Relaxed crystal structures

KMg(CO3)F (P-6), relaxed in r2SCAN:
{"group": "P-6", "cell": {"a": 5.124, "c": 3.982}, "sites": [["K", "1a", 0, 0, 0], ["Mg", "1d", "1/3", "2/3", 0.5], ["C", "1f", "2/3", "1/3", 0.5], ["O", "3k", 0.9077, 0.3149, 0.5], ["F", "1c", "1/3", "2/3", 0]]}

CsCa(CO3)F (P-6m2), relaxed in r2SCAN:
{"group": "P-6m2", "cell": {"a": 5.215, "c": 4.8}, "sites": [["Cs", "1a", 0, 0, 0], ["Ca", "1d", "1/3", "2/3", 0.5], ["C", "1f", "2/3", "1/3", 0.5], ["O", "3k", 0.8088, 0.1912, 0.5], ["F", "1c", "1/3", "2/3", 0]]}

KY(CO3)2 (P312), relaxed in r2SCAN:
{"group": "P312", "cell": {"a": 5.089, "c": 6.303}, "sites": [["Y", "1a", 0, 0, 0], ["K", "1d", "1/3", "2/3", 0.5], ["C", "2i", "2/3", "1/3", 0.2208], ["O", "6l", 0.8885, 0.2805, 0.2211]]}

LiBa(CO3)F (P-6), relaxed in r2SCAN:
{"group": "P-6", "cell": {"a": 4.961, "c": 4.277}, "sites": [["Ba", "1a", 0, 0, 0], ["Li", "1d", "1/3", "2/3", 0.5], ["C", "1f", "2/3", "1/3", 0.5], ["O", "3k", 0.9069, 0.299, 0.5], ["F", "1c", "1/3", "2/3", 0]]}

NaBa(CO3)F (P-6m2), relaxed in r2SCAN:
{"group": "P-6m2", "cell": {"a": 5.128, "c": 4.384}, "sites": [["Ba", "1a", 0, 0, 0], ["Na", "1d", "1/3", "2/3", 0.5], ["C", "1f", "2/3", "1/3", 0.5], ["O", "3k", 0.8114, 0.1886, 0.5], ["F", "1c", "1/3", "2/3", 0]]}

NaRa(CO3)F (P-6), relaxed in r2SCAN:
{"group": "P-6", "cell": {"a": 5.189, "c": 4.51}, "sites": [["Ra", "1a", 0, 0, 0], ["Na", "1d", "1/3", "2/3", 0.5], ["C", "1f", "2/3", "1/3", 0.5], ["O", "3k", 0.8262, 0.2073, 0.5], ["F", "1c", "1/3", "2/3", 0]]}

LiSr(CO3)F (P-6), relaxed in r2SCAN:
{"group": "P-6", "cell": {"a": 4.921, "c": 3.913}, "sites": [["Sr", "1a", 0, 0, 0], ["Li", "1d", "1/3", "2/3", 0.5], ["C", "1f", "2/3", "1/3", 0.5], ["O", "3k", 0.8888, 0.2683, 0.5], ["F", "1c", "1/3", "2/3", 0]]}

KYO(CO3) (P-6m2), relaxed in r2SCAN:
{"group": "P-6m2", "cell": {"a": 5.073, "c": 4.33}, "sites": [["K", "1a", 0, 0, 0], ["Y", "1d", "1/3", "2/3", 0.5], ["C", "1f", "2/3", "1/3", 0.5], ["O", "3k", 0.8126, 0.1874, 0.5], ["O", "1c", "1/3", "2/3", 0]]}

RbCa(CO3)F (P-6m2), relaxed in r2SCAN:
{"group": "P-6m2", "cell": {"a": 5.137, "c": 4.582}, "sites": [["Rb", "1a", 0, 0, 0], ["Ca", "1d", "1/3", "2/3", 0.5], ["C", "1f", "2/3", "1/3", 0.5], ["O", "3k", 0.811, 0.189, 0.5], ["F", "1c", "1/3", "2/3", 0]]}

NaMg(CO3)F (P-6), relaxed in r2SCAN:
{"group": "P-6", "cell": {"a": 4.908, "c": 3.807}, "sites": [["Na", "1a", 0, 0, 0], ["Mg", "1d", "1/3", "2/3", 0.5], ["C", "1f", "2/3", "1/3", 0.5], ["O", "3k", 0.8922, 0.2716, 0.5], ["F", "1c", "1/3", "2/3", 0]]}
